Relaxed crystal structures

HoCo2Ge2 (I4/mmm), relaxed in r2SCAN:
{"group": "I4/mmm", "cell": {"a": 3.992, "c": 9.805}, "sites": [["Ho", "2a", 0, 0, 0], ["Co", "4d", 0, 0.5, 0.25], ["Ge", "4e", 0, 0, 0.37]]}

Nd4Mg7Ge6 (C2/m), relaxed in r2SCAN:
{"group": "C2/m", "cell": {"a": 16.642, "b": 4.412, "c": 12.506, "beta": 122.26}, "sites": [["Nd", "4i", 0.1303, 0, 0.3408], ["Nd", "4i", 0.2332, 0, 0.1129], ["Mg", "2a", 0, 0, 0], ["Mg", "4i", 0.1893, 0, 0.6544], ["Mg", "4i", 0.4387, 0, 0.1036], ["Mg", "4i", 0.4602, 0, 0.3611], ["Ge", "4i", 0.1075, 0, 0.8112], ["Ge", "4i", 0.3515, 0, 0.4748], ["Ge", "4i", 0.3791, 0, 0.848]]}
